Relaxed point defects in Sr2ZnWO6 (P21/c)

Each is one defect in a periodic cell, named by the atoms that it adds and removes. Nearby atoms may have rearranged, and its site needn't be the most stable one. Unless it was free, the lattice is the bulk crystal's, which may come from another functional.

Zn in place of one W atom (O48Sr16W7Zn9, charge -4), loosely relaxed in r2SCAN:
80
Lattice="0 -11.2128 0 5.6203 -5.6064 -7.9214 5.6327 -5.6064 7.9232" pbc="T T T"
O 5.427 -5.681 -6.009
O 5.353 -11.038 -5.866
Sr 5.666 -14.387 -5.836
Sr 5.605 -8.267 -5.732
O 6.766 -12.716 -4.256
O 7.212 -15.495 -4.144
O 7.18 -10.108 -4.09
Zn 5.626 -16.819 -3.962
W 5.623 -11.212 -3.959
O 6.978 -7.171 -4.044
O 4.269 -15.255 -3.877
Zn 8.431 -8.444 -3.923
O 4.067 -12.319 -3.831
O 4.035 -6.931 -3.777
O 4.481 -9.71 -3.663
Sr 5.644 -14.16 -2.187
Sr 8.236 -16.721 -2.143
O 5.894 -11.39 -2.053
Sr 5.58 -8.04 -2.086
Sr 3.043 -5.421 -2.136
Sr 2.9 -11.088 -1.952
O 5.818 -16.744 -1.912
O 8.12 -14.018 -1.883
Sr 8.389 -11.133 -1.929
O 8.098 -8.563 -1.859
O 2.434 -8.507 -1.877
O 2.527 -2.767 -1.905
O 9.592 -18.103 -0.325
O 9.9 -15.245 -0.253
O 9.645 -12.552 -0.272
O 4.379 -9.518 -0.265
O 9.955 -20.796 -0.224
O 4.346 -15.125 -0.195
O 3.899 -6.853 -0.24
O 3.944 -12.469 -0.131
Zn 5.61 -16.8 0.012
W 8.44 -14.016 0.002
Zn 5.618 -11.236 0.017
W 2.813 -8.41 0
W 8.439 -8.41 0
W 2.812 -2.803 0.001
Zn 0.016 -0.02 -0.011
O 1.683 -4.351 0.133
O 1.727 -9.966 0.242
O 6.924 -7.236 0.227
O 1.281 -1.694 0.196
O 7.234 -15.48 0.274
O 6.979 -12.788 0.257
O 7.288 -9.929 0.33
O 1.247 -7.301 0.268
O 8.78 -19.469 1.861
Sr 8.49 -16.897 1.933
O 3.101 -14.053 1.907
Sr 5.625 -14.098 1.936
O 8.76 -14.016 1.886
Sr 5.665 -8.599 1.941
O 3.192 -8.312 1.878
Sr 2.725 -5.729 1.953
Sr 2.585 -11.4 2.137
Sr 8.645 -11.314 2.146
O 5.205 -11.185 2.082
O 5.267 -5.537 2.07
O 7.142 -15.649 3.714
O 6.778 -12.723 3.688
O 7.079 -10.002 3.652
O 6.783 -7.116 3.693
Zn 8.448 -19.589 3.925
Zn 2.839 -8.419 3.938
W 5.631 -16.819 3.962
Zn 8.421 -14.007 3.986
W 5.629 -11.214 3.964
O 4.475 -15.311 4.232
O 4.483 -9.702 4.236
O 4.118 -6.776 4.211
O 4.179 -12.425 4.272
O 6.055 -11.239 5.843
O 5.991 -16.889 5.855
Sr 5.595 -13.826 5.981
Sr 5.635 -8.328 5.991
Zn 5.641 -11.189 7.908

Zn in place of one W atom (O48Sr16W7Zn9, charge -3, atomic moments summing to 0.9 μB), relaxed in r2SCAN:
80
Lattice="0 -11.2128 0 5.6203 -5.6064 -7.9214 5.6327 -5.6064 7.9232" pbc="T T T"
O 5.438 -5.677 -5.983
Sr 5.667 -14.346 -5.852
O 5.354 -11.051 -5.863
Sr 5.601 -8.287 -5.765
O 6.798 -12.695 -4.248
O 7.181 -15.5 -4.133
O 7.154 -10.063 -4.091
W 5.623 -11.212 -3.96
O 6.962 -7.127 -4.04
Zn 5.623 -5.606 -3.96
O 4.284 -15.299 -3.881
Zn 8.434 -8.432 -3.925
O 4.093 -12.364 -3.829
O 4.067 -6.926 -3.787
O 4.449 -9.73 -3.672
Sr 5.645 -14.139 -2.156
Sr 8.262 -16.723 -2.118
O 5.892 -11.376 -2.056
Sr 5.58 -8.081 -2.067
Sr 3.01 -5.452 -2.108
Sr 2.891 -11.1 -1.961
O 5.809 -16.749 -1.937
O 8.135 -14.008 -1.889
Sr 8.398 -11.137 -1.936
O 2.459 -8.478 -1.885
O 8.118 -8.536 -1.872
O 2.552 -2.785 -1.915
O 9.601 -18.111 -0.298
O 4.364 -9.534 -0.257
O 9.951 -20.804 -0.209
O 9.903 -15.239 -0.244
O 4.343 -15.137 -0.178
O 9.648 -12.545 -0.242
O 3.924 -6.865 -0.218
O 3.949 -12.477 -0.13
Zn 5.611 -16.801 0.012
W 8.44 -14.016 0.002
Zn 5.618 -11.233 0.014
W 2.814 -8.409 0
W 8.439 -8.41 0.001
Zn 0.008 -5.586 -0.012
W 2.813 -2.804 0.001
Zn 0.016 -0.019 -0.01
O 1.677 -4.344 0.132
O 7.232 -15.487 0.243
O 6.976 -12.794 0.247
O 1.703 -9.954 0.219
O 6.929 -7.227 0.212
O 1.285 -1.682 0.179
O 7.279 -9.922 0.302
O 1.262 -7.287 0.259
O 8.761 -19.495 1.874
Sr 8.481 -16.893 1.94
Sr 5.624 -14.094 1.946
O 3.074 -14.035 1.916
O 8.745 -14.025 1.892
Sr 5.66 -8.578 1.943
O 3.167 -8.341 1.886
Sr 2.735 -5.719 1.961
Sr 2.616 -11.368 2.111
Sr 8.618 -11.311 2.12
O 5.232 -11.179 2.08
O 5.284 -5.546 2.068
O 7.134 -15.637 3.725
O 6.801 -12.707 3.696
O 7.082 -9.99 3.678
O 6.799 -7.11 3.709
Zn 8.445 -19.6 3.927
Zn 2.833 -8.418 3.942
W 5.63 -16.818 3.962
Zn 8.426 -14.007 3.982
W 5.629 -11.214 3.963
O 4.459 -15.317 4.216
O 4.176 -12.436 4.246
O 4.459 -9.718 4.227
O 4.127 -6.788 4.2
O 6.028 -11.246 5.845
O 5.975 -16.881 5.857
Sr 5.599 -13.846 5.979
Sr 5.636 -8.333 5.981

W in place of one O atom (O47Sr16W9Zn8, charge +2, atomic moments summing to 1.8 μB), loosely relaxed in r2SCAN:
80
Lattice="0 -11.2128 0 5.6203 -5.6064 -7.9214 5.6327 -5.6064 7.9232" pbc="T T T"
Sr 5.509 -14.012 -5.957
Sr 5.548 -8.458 -5.896
O 5.425 -5.638 -5.943
O 5.153 -11.027 -5.774
O 7.237 -15.63 -4.213
O 6.809 -12.587 -4.202
O 6.956 -7.053 -4.204
W 5.765 -16.799 -4.101
O 6.937 -9.878 -4.119
O 4.593 -15.227 -3.996
Zn 8.42 -8.446 -3.963
W 5.549 -11.159 -3.905
Zn 2.772 -8.359 -3.884
O 4.238 -6.805 -3.904
O 4.124 -12.419 -3.756
O 4.259 -9.732 -3.59
Sr 3.314 -5.079 -2.373
O 5.832 -16.813 -2.168
Sr 5.614 -8.259 -2.058
Sr 8.429 -16.724 -2.036
Sr 5.687 -13.845 -2.021
O 5.871 -11.278 -2.025
Sr 2.803 -11.16 -1.975
O 8.161 -14.046 -1.918
Sr 8.405 -11.201 -1.934
O 8.179 -8.497 -1.91
O 2.627 -2.752 -1.932
O 2.271 -8.235 -1.755
W 1.807 -6.53 -0.672
O 4.356 -9.534 -0.39
O 9.976 -15.213 -0.274
O 4.478 -15.132 -0.271
O 9.39 -18.06 -0.174
O 9.634 -12.565 -0.16
O 9.873 -20.779 -0.1
O 3.985 -12.511 -0.092
O 3.755 -6.779 -0.08
W 2.876 -14.066 -0.02
W 8.433 -14.067 -0.001
Zn 11.205 -11.256 -0.013
Zn 5.618 -11.216 0.014
W 8.322 -8.421 -0.009
Zn 5.588 -5.616 -0.023
O 1.927 -4.588 -0.021
O 7.275 -15.574 0.121
O 6.743 -7.301 0.087
Zn 10.88 -16.883 0.232
O 6.969 -12.844 0.182
O 7.202 -9.942 0.226
W 2.821 -8.618 0.225
O 1.293 -1.798 0.183
O 1.581 -9.98 0.313
O 8.561 -19.495 1.895
O 3.063 -14.155 1.875
Sr 5.657 -14.142 1.937
O 8.68 -14.126 1.878
Sr 8.455 -11.337 1.936
Sr 8.281 -16.857 2.048
Sr 2.874 -11.467 2.016
O 3.164 -8.448 2.027
O 5.353 -11.111 2.076
Sr 5.726 -8.523 2.054
O 5.434 -5.595 2.088
Sr 2.862 -5.619 2.221
O 6.937 -12.689 3.542
O 7.174 -10.007 3.811
O 6.847 -7.054 3.846
Zn 8.44 -19.529 3.903
O 6.983 -15.529 3.881
W 5.713 -11.279 3.943
Zn 2.867 -8.438 4.031
W 5.608 -5.632 3.993
O 4.24 -12.515 4.116
O 4.247 -4.272 4.111
O 4.184 -6.898 4.193
O 4.523 -9.841 4.345
Sr 5.409 -14.115 5.843
O 6.138 -11.594 5.836
O 5.846 -16.808 5.913
Sr 5.664 -8.311 5.973

W in place of one O atom (O47Sr16W9Zn8, charge +4), loosely relaxed in r2SCAN:
80
Lattice="0 -11.2128 0 5.6203 -5.6064 -7.9214 5.6327 -5.6064 7.9232" pbc="T T T"
O 5.546 -5.692 -5.964
Sr 5.481 -13.947 -5.934
Sr 5.541 -8.451 -5.895
O 5.211 -11.089 -5.775
O 7.201 -15.576 -4.19
O 6.871 -12.565 -4.177
W 5.776 -16.805 -4.108
O 4.536 -15.283 -4.088
O 6.914 -9.852 -4.087
O 7.008 -7.026 -4.142
Zn 8.473 -14.034 -3.876
W 5.563 -11.173 -3.892
Zn 2.792 -8.351 -3.927
O 4.277 -6.839 -3.921
O 4.178 -12.479 -3.745
O 4.233 -9.775 -3.617
Sr 3.334 -5.128 -2.384
O 5.809 -16.769 -2.172
Sr 5.723 -13.898 -2.053
Sr 2.776 -11.166 -2.051
Sr 5.697 -8.275 -2.138
Sr 8.407 -16.735 -2.015
O 5.855 -11.291 -2.017
Sr 8.407 -11.222 -1.958
O 8.175 -13.997 -1.9
O 8.264 -8.508 -1.913
O 2.649 -2.823 -1.911
O 2.208 -8.126 -1.725
W 1.749 -6.498 -0.664
O 4.361 -9.463 -0.458
O 4.418 -15.161 -0.244
O 9.965 -15.161 -0.246
O 9.39 -18.05 -0.139
O 9.584 -12.515 -0.11
O 3.942 -12.439 -0.082
O 3.662 -6.762 -0.07
O 9.905 -20.744 -0.028
W 2.94 -13.976 -0.027
W 8.408 -14.026 0.013
Zn 5.674 -11.197 -0.013
Zn 11.161 -11.217 -0.022
W 8.327 -8.415 -0.009
O 6.737 -7.311 0.016
Zn 5.623 -5.614 -0.035
O 1.865 -4.749 0.008
O 7.266 -15.557 0.113
Zn 10.805 -16.811 0.233
O 6.905 -12.852 0.211
O 1.621 -9.983 0.24
O 7.229 -9.948 0.201
W 2.855 -8.637 0.221
O 1.278 -1.91 0.151
O 8.487 -19.481 1.901
O 3.041 -14.181 1.85
O 8.645 -14.122 1.896
Sr 8.521 -11.283 1.939
Sr 5.692 -14.189 1.986
O 5.327 -11.026 2.049
O 3.146 -8.481 2.007
Sr 8.298 -16.827 2.06
Sr 2.83 -11.443 2.062
Sr 5.768 -8.432 2.063
O 5.481 -5.652 2.083
Sr 2.896 -5.595 2.262
O 6.959 -12.635 3.588
W 5.688 -11.266 3.85
Zn 8.455 -19.546 3.903
O 6.953 -15.495 3.911
O 7.123 -9.986 3.862
O 6.928 -7.007 3.913
Zn 2.809 -2.848 3.944
O 4.285 -12.562 4.038
W 5.619 -5.651 4.003
O 4.243 -6.969 4.146
O 4.223 -4.321 4.073
O 4.496 -9.921 4.421
Sr 5.341 -14.16 5.798
O 5.795 -16.817 5.924
O 6.111 -11.68 5.915
Sr 5.664 -8.332 5.97

W in place of one O atom (O47Sr16W9Zn8, charge +6), loosely relaxed in r2SCAN:
80
Lattice="0 -11.2128 0 5.6203 -5.6064 -7.9214 5.6327 -5.6064 7.9232" pbc="T T T"
Sr 5.606 -8.415 -5.973
O 5.684 -5.698 -5.975
Sr 5.417 -13.92 -5.85
O 5.163 -11.006 -5.744
O 6.918 -12.506 -4.265
O 4.448 -15.379 -4.153
O 7.085 -18.176 -4.059
W 5.782 -16.802 -4.11
O 7.132 -15.492 -4.121
O 6.877 -9.797 -4.072
O 4.347 -6.92 -3.967
Zn 8.446 -13.983 -3.911
W 5.567 -11.167 -3.874
O 4.251 -12.554 -3.79
O 4.19 -9.833 -3.512
Sr 3.286 -5.244 -2.444
O 5.744 -16.781 -2.158
Sr 5.79 -8.3 -2.212
Sr 8.42 -16.724 -2.067
Sr 5.725 -13.966 -2.056
Sr 2.737 -11.33 -2.1
O 5.901 -11.344 -2.029
Sr 8.443 -11.235 -1.965
O 8.212 -13.889 -1.918
O 8.308 -8.529 -1.906
O 2.741 -2.879 -1.924
O 1.975 -8.003 -1.395
W 1.516 -6.308 -0.582
O 4.445 -9.502 -0.457
O 10.016 -15.08 -0.324
O 4.38 -15.254 -0.172
O 9.319 -18.029 -0.144
O 4.024 -12.459 -0.1
O 9.945 -20.693 0.035
Zn 5.763 -16.772 -0.045
O 7.345 -15.575 0.031
W 2.986 -13.954 -0.04
W 8.432 -14 -0.015
O 9.581 -12.477 -0.037
Zn 5.765 -11.28 -0.037
Zn 11.168 -11.224 -0.03
W 8.31 -8.432 -0.003
O 6.673 -7.367 -0.006
O 1.753 -4.618 0.031
O 1.342 -1.842 0.044
O 1.765 -10.118 0.08
O 6.91 -12.899 0.238
O 7.27 -9.991 0.169
W 2.964 -8.783 0.166
O 3.202 -6.806 0.245
Zn 10.561 -16.733 0.336
O 8.431 -19.469 1.906
O 8.672 -14.189 1.873
O 2.999 -14.115 1.851
Sr 8.567 -11.245 1.945
O 3.204 -8.765 1.942
Sr 5.704 -14.165 2.012
O 5.378 -11.064 1.999
Sr 8.243 -16.825 2.11
Sr 2.825 -11.459 2.083
Sr 5.787 -8.392 2.116
O 5.559 -5.604 2.065
Sr 2.894 -5.456 2.304
O 7.04 -12.587 3.701
W 5.693 -11.252 3.783
Zn 8.456 -19.574 3.91
Zn 8.483 -14.015 3.853
O 7.078 -9.942 3.892
O 6.939 -15.457 3.97
O 4.356 -12.585 4.039
O 4.275 -6.996 3.99
O 6.972 -6.962 3.964
W 5.613 -5.635 3.991
Zn 2.817 -2.832 3.952
O 4.215 -4.312 4.051
O 4.462 -9.942 4.33
Sr 5.307 -14.168 5.795
O 5.681 -16.834 5.907
Sr 5.706 -8.367 5.889
O 6.048 -11.528 5.97

W in place of one O atom (O47Sr16W9Zn8, charge +8), loosely relaxed in r2SCAN:
80
Lattice="0 -11.2128 0 5.6203 -5.6064 -7.9214 5.6327 -5.6064 7.9232" pbc="T T T"
W 4.924 -6.929 -6.572
Sr 5.673 -14.006 -6.111
O 5.036 -5.244 -5.946
O 5.606 -11.556 -5.765
Sr 6.15 -9.272 -5.704
O 5.567 -7.222 -4.463
O 6.997 -15.746 -4.185
Zn 2.851 -8.566 -3.965
O 6.886 -12.925 -3.861
O 4.394 -10.028 -3.904
W 5.568 -16.719 -3.774
W 5.63 -11.509 -3.809
O 7.114 -10.226 -3.842
O 4.21 -12.761 -3.722
O 4.087 -4.504 -3.618
O 5.891 -17.036 -2.05
Sr 8.548 -16.84 -2
Sr 8.44 -11.109 -2.025
Sr 5.658 -8.594 -1.951
O 2.898 -8.313 -2.025
O 8.124 -8.102 -2
Sr 5.59 -13.933 -1.873
O 5.702 -11.446 -1.916
Sr 2.901 -11.254 -1.946
Sr 2.561 -5.651 -1.881
O 8.322 -14.115 -1.711
O 2.47 -2.644 -1.67
O 9.93 -20.591 -0.427
O 4.35 -15.295 -0.209
W 8.404 -19.505 -0.056
O 9.572 -17.959 -0.051
O 9.648 -12.114 -0.132
O 7.229 -9.806 -0.071
O 4.296 -9.658 -0.12
W 2.879 -8.4 -0.081
O 1.337 -7.258 -0.096
O 4.031 -6.917 -0.052
O 1.681 -9.93 0.007
Zn 0.028 -5.738 0.018
W 8.329 -14.074 0.082
O 3.937 -12.613 0.133
Zn 5.621 -11.171 0.055
Zn 5.609 -5.713 0.139
O 1.61 -4.379 0.147
W 2.939 -2.993 0.089
O 6.942 -7.135 0.229
O 10.121 -14.619 0.334
O 7.37 -15.523 0.435
O 7.035 -12.801 0.368
O 0.978 -1.624 0.723
O 8.669 -19.705 1.831
O 2.887 -8.414 1.841
Sr 2.955 -11.12 1.893
Sr 8.008 -10.9 2.037
Sr 5.556 -8.377 1.972
O 2.93 -3.018 2.028
Sr 8.554 -17.04 2.119
O 9.014 -13.366 2.123
O 5.509 -11.021 2.066
Sr 2.864 -5.863 2.071
O 5.313 -5.435 2.081
Sr 5.554 -14.009 2.179
O 6.944 -6.996 3.614
O 7.07 -15.498 3.761
W 5.686 -16.834 3.921
O 4.197 -12.488 3.947
O 6.932 -12.467 3.914
Zn 2.886 -8.376 3.901
W 5.551 -11.127 3.983
O 6.908 -9.77 4.002
Zn 8.331 -8.391 3.971
Zn 3 -14.157 4.07
O 4.174 -9.811 4.08
O 4.238 -6.888 4.061
O 4.464 -15.423 4.361
O 6.051 -17.137 5.794
Sr 5.733 -13.79 5.781
O 5.584 -11.135 5.91
Sr 5.611 -8.403 5.891
Zn 5.676 -16.26 7.377

W in place of one O atom (O47Sr16W9Zn8, charge -2), loosely relaxed in r2SCAN:
80
Lattice="0 -11.2128 0 5.6203 -5.6064 -7.9214 5.6327 -5.6064 7.9232" pbc="T T T"
O 5.522 -11.138 -5.991
Sr 5.665 -14.058 -5.947
Sr 5.604 -8.448 -5.844
O 4.93 -5.374 -5.659
O 7.134 -12.6 -4.29
O 7.284 -9.992 -4.235
O 6.797 -6.924 -4.18
O 6.841 -15.42 -4.112
O 4.453 -12.587 -4.09
W 5.853 -11.22 -4.102
O 4.606 -9.752 -3.958
Zn 8.451 -19.605 -3.92
W 5.494 -5.541 -3.86
O 4.184 -6.914 -3.657
O 4.16 -4.222 -3.438
Sr 3.051 -11.091 -2.771
O 5.891 -11.339 -2.199
Sr 8.46 -11.104 -2.075
O 5.926 -16.774 -1.998
Sr 5.54 -13.938 -1.981
O 2.728 -8.491 -1.99
O 8.064 -13.945 -1.888
O 2.651 -13.77 -1.872
O 8.028 -8.31 -1.922
Sr 5.502 -8.199 -1.895
Sr 8.421 -16.812 -1.84
Sr 2.862 -5.756 -1.792
O 9.851 -20.806 -0.483
W 1.905 -11.238 -0.34
O 9.813 -15.163 -0.211
O 9.414 -12.377 -0.184
O 9.698 -18.173 -0.126
O 4.377 -14.966 -0.084
O 3.72 -12.144 -0.105
O 4.569 -9.55 -0.147
W 2.75 -8.99 -0.078
O 4.21 -6.858 -0.111
Zn 5.566 -16.706 0.049
W 8.368 -13.96 -0.006
Zn 5.568 -11.226 -0.033
W 8.417 -8.436 -0.019
Zn 0.162 -5.739 -0.006
W 2.71 -2.723 0.042
O 7.237 -9.913 0.111
O 1.336 -7.509 0.127
O 1.818 -4.464 0.108
O 0.907 -2.034 0.056
O 6.763 -12.823 0.243
O 7.196 -15.455 0.259
Zn 10.829 -11.1 0.348
O 7.079 -7.108 0.261
Sr 2.885 -5.975 1.748
Sr 8.513 -16.89 1.843
O 8.734 -19.818 1.858
O 2.961 -13.772 1.923
O 8.711 -13.841 1.887
O 3.056 -8.668 1.914
Sr 5.534 -8.332 1.853
Sr 5.557 -14.137 2.027
Sr 8.148 -11.259 2.02
O 5.391 -11.132 2.174
O 5.314 -5.55 2.156
Sr 2.865 -11.162 2.443
O 7.087 -18.179 3.641
O 7.159 -15.499 3.576
O 6.882 -12.604 3.833
Zn 8.442 -13.953 3.913
O 6.908 -9.822 3.906
Zn 8.451 -8.446 3.945
W 5.733 -16.803 4.025
Zn 2.854 -8.429 3.975
W 5.616 -11.205 4.055
O 4.204 -12.513 4.239
O 4.497 -15.363 4.295
O 4.202 -9.901 4.338
O 4.405 -6.956 4.303
O 6.294 -16.76 5.91
O 5.918 -11.252 5.947
Sr 5.689 -8.441 5.893
Sr 5.768 -13.978 5.984

W in place of one O atom (O47Sr16W9Zn8, charge +3, atomic moments summing to 0.9 μB), loosely relaxed in r2SCAN:
80
Lattice="0 -11.2128 0 5.6203 -5.6064 -7.9214 5.6327 -5.6064 7.9232" pbc="T T T"
Sr 5.488 -13.965 -5.962
O 5.488 -5.666 -5.953
Sr 5.528 -8.458 -5.887
O 5.218 -11.073 -5.799
O 7.241 -15.62 -4.203
O 6.835 -12.592 -4.191
O 6.964 -7.055 -4.168
W 5.775 -16.797 -4.104
O 6.942 -9.879 -4.111
O 4.58 -15.237 -4.047
Zn 8.425 -8.449 -3.965
Zn 8.461 -14.029 -3.885
W 5.563 -11.167 -3.907
Zn 2.78 -8.351 -3.886
O 4.244 -6.8 -3.906
O 4.142 -12.431 -3.771
O 4.266 -9.745 -3.632
Sr 3.316 -5.068 -2.387
O 5.821 -16.778 -2.171
Sr 5.636 -8.25 -2.087
Sr 8.418 -16.733 -2.01
Sr 5.689 -13.859 -2.028
O 5.862 -11.286 -2.031
Sr 2.793 -11.158 -2.019
O 8.149 -14.017 -1.902
Sr 8.409 -11.204 -1.949
O 8.208 -8.509 -1.91
O 2.641 -2.763 -1.927
O 2.28 -8.244 -1.764
W 1.851 -6.534 -0.696
O 4.359 -9.516 -0.413
O 4.439 -15.151 -0.253
O 9.454 -18.093 -0.169
O 9.954 -15.191 -0.249
O 9.874 -20.791 -0.066
O 3.951 -12.489 -0.089
O 9.606 -12.542 -0.139
O 3.755 -6.791 -0.136
W 2.891 -14.041 -0.016
W 8.411 -14.039 0.009
Zn 5.636 -11.203 -0.008
Zn 11.177 -11.242 -0.021
W 8.328 -8.422 -0.013
O 6.772 -7.279 0.049
Zn 5.601 -5.609 -0.032
O 1.886 -4.649 -0.007
O 7.263 -15.559 0.131
Zn 10.884 -16.832 0.196
O 6.926 -12.837 0.207
O 7.202 -9.934 0.231
W 2.827 -8.647 0.217
O 1.277 -1.869 0.179
O 1.595 -10.002 0.287
O 8.528 -19.482 1.894
O 3.073 -14.156 1.873
O 8.647 -14.101 1.896
Sr 8.493 -11.314 1.938
Sr 8.31 -16.838 2.046
Sr 5.678 -14.177 1.968
Sr 2.835 -11.485 2.03
Sr 5.74 -8.46 2.043
O 3.146 -8.445 2.009
O 5.321 -11.058 2.082
O 5.432 -5.637 2.082
Sr 2.858 -5.608 2.223
O 6.92 -12.667 3.616
O 7.15 -10.003 3.828
Zn 8.44 -19.521 3.896
O 6.975 -15.528 3.875
W 5.685 -11.264 3.895
O 6.872 -7.039 3.867
W 5.606 -5.64 3.995
O 4.249 -12.524 4.103
O 4.242 -4.289 4.1
O 4.201 -6.932 4.179
O 4.522 -9.883 4.434
Sr 5.387 -14.125 5.839
O 5.831 -16.82 5.917
O 6.137 -11.629 5.931
Sr 5.662 -8.311 5.985

W in place of one O atom (O47Sr16W9Zn8, charge +1, atomic moments summing to 0.9 μB), loosely relaxed in r2SCAN:
80
Lattice="0 -11.2128 0 5.6203 -5.6064 -7.9214 5.6327 -5.6064 7.9232" pbc="T T T"
Sr 5.52 -14.036 -5.977
Sr 5.551 -8.47 -5.881
O 5.374 -5.629 -5.937
O 5.168 -11.052 -5.797
O 7.244 -15.646 -4.226
O 6.778 -12.618 -4.197
O 6.942 -7.06 -4.234
W 5.765 -16.803 -4.102
O 6.972 -9.917 -4.15
O 4.611 -15.207 -3.977
Zn 8.413 -8.443 -3.955
Zn 8.474 -14.041 -3.9
W 5.553 -11.16 -3.913
Zn 2.778 -8.356 -3.885
O 4.227 -6.786 -3.884
O 4.092 -12.38 -3.751
O 4.302 -9.704 -3.626
Sr 3.327 -5.049 -2.356
O 5.857 -16.807 -2.17
Sr 8.428 -16.732 -2.036
Sr 5.672 -13.825 -2.009
O 5.876 -11.268 -2.036
Sr 5.494 -8.238 -1.953
O 8.15 -14.063 -1.92
Sr 8.404 -11.171 -1.936
Sr 2.828 -11.094 -1.915
O 8.107 -8.475 -1.907
O 2.608 -2.738 -1.929
O 2.365 -8.268 -1.822
W 1.873 -6.556 -0.709
O 9.987 -15.211 -0.275
O 4.481 -15.131 -0.273
O 4.323 -9.603 -0.283
O 9.856 -20.792 -0.153
O 9.427 -18.077 -0.186
O 9.636 -12.561 -0.188
O 3.847 -6.807 -0.213
O 3.997 -12.531 -0.103
W 8.439 -14.061 -0.007
Zn 11.217 -11.255 -0.01
Zn 5.593 -11.194 0.015
W 8.324 -8.42 -0.015
Zn 5.59 -5.602 -0.017
O 1.949 -4.596 -0.001
W 2.862 -2.861 -0.006
O 7.287 -15.573 0.137
O 6.77 -7.276 0.135
Zn 10.921 -16.885 0.202
O 6.974 -12.84 0.174
O 7.206 -9.939 0.239
W 2.727 -8.535 0.231
O 1.279 -1.804 0.2
O 1.541 -9.995 0.325
O 8.597 -19.514 1.891
O 3.082 -14.142 1.884
Sr 5.647 -14.124 1.936
O 8.692 -14.098 1.873
Sr 8.29 -16.88 2.04
Sr 2.891 -11.416 1.974
Sr 8.428 -11.342 1.954
Sr 5.675 -8.564 2.014
O 5.377 -11.151 2.095
O 3.181 -8.434 2.053
O 5.394 -5.571 2.083
Sr 2.845 -5.665 2.201
O 6.921 -12.71 3.575
O 7.176 -10.019 3.83
O 6.808 -7.082 3.791
Zn 8.428 -19.519 3.904
O 7.003 -15.556 3.856
W 5.702 -11.287 3.975
W 5.603 -5.633 3.983
O 4.218 -12.513 4.131
O 4.266 -4.254 4.143
O 4.162 -6.875 4.222
O 4.523 -9.837 4.352
O 5.882 -16.824 5.901
Sr 5.474 -14.122 5.856
O 6.103 -11.609 5.859
Sr 5.667 -8.29 5.962

W in place of one O atom (O47Sr16W9Zn8, charge +5, atomic moments summing to 0.9 μB), loosely relaxed in r2SCAN:
80
Lattice="0 -11.2128 0 5.6203 -5.6064 -7.9214 5.6327 -5.6064 7.9232" pbc="T T T"
O 5.628 -5.69 -5.976
Sr 5.461 -13.935 -5.911
Sr 5.576 -8.44 -5.943
O 5.175 -11.055 -5.756
O 7.175 -15.543 -4.157
O 6.899 -12.538 -4.216
O 7.047 -18.216 -4.114
W 5.783 -16.81 -4.112
O 4.495 -15.337 -4.126
O 6.893 -9.827 -4.091
O 4.314 -6.887 -3.957
Zn 8.467 -14.016 -3.894
W 5.567 -11.175 -3.886
O 4.222 -12.528 -3.76
O 4.204 -9.812 -3.56
Sr 3.325 -5.205 -2.416
O 5.783 -16.788 -2.169
Sr 5.744 -8.303 -2.188
Sr 5.72 -13.937 -2.062
Sr 2.754 -11.264 -2.071
Sr 8.414 -16.734 -2.048
O 5.88 -11.309 -2.024
Sr 8.431 -11.232 -1.966
O 8.189 -13.942 -1.906
O 8.279 -8.529 -1.909
O 2.705 -2.865 -1.914
O 2.144 -8.005 -1.6
W 1.605 -6.369 -0.61
O 4.38 -9.494 -0.44
O 9.995 -15.11 -0.279
O 4.419 -15.208 -0.206
O 9.332 -18.041 -0.137
O 3.994 -12.45 -0.097
O 9.577 -12.495 -0.069
O 9.911 -20.724 0.007
Zn 5.702 -16.801 -0.04
W 2.975 -13.972 -0.031
W 8.418 -14.015 -0.002
Zn 5.725 -11.254 -0.024
Zn 11.154 -11.215 -0.025
W 8.307 -8.428 -0.007
O 6.682 -7.355 -0.002
O 7.315 -15.576 0.074
O 1.665 -9.984 0.143
O 3.46 -6.744 0.053
O 1.808 -4.659 0.053
O 1.331 -1.86 0.105
O 6.903 -12.88 0.227
O 7.236 -9.973 0.196
W 2.909 -8.669 0.171
Zn 10.662 -16.777 0.288
O 8.446 -19.476 1.905
O 8.65 -14.155 1.889
O 3.044 -14.145 1.854
Sr 8.548 -11.266 1.944
Sr 5.703 -14.184 2.004
Sr 2.816 -11.435 2.046
O 5.34 -11.046 2.025
O 3.165 -8.596 1.957
Sr 8.269 -16.829 2.096
Sr 5.778 -8.417 2.099
O 5.533 -5.637 2.082
Sr 2.907 -5.545 2.278
O 6.986 -12.612 3.656
W 5.675 -11.259 3.811
Zn 8.459 -19.569 3.907
Zn 8.453 -13.99 3.913
O 7.097 -9.974 3.889
Zn 2.818 -2.843 3.944
O 6.949 -15.475 3.954
O 6.958 -6.984 3.957
W 5.619 -5.645 4.006
O 4.307 -12.566 4.051
O 4.262 -6.985 4.075
O 4.225 -4.318 4.065
O 4.477 -9.918 4.374
Sr 5.342 -14.17 5.804
O 5.738 -16.829 5.924
Sr 5.7 -8.355 5.935
O 6.031 -11.611 5.964
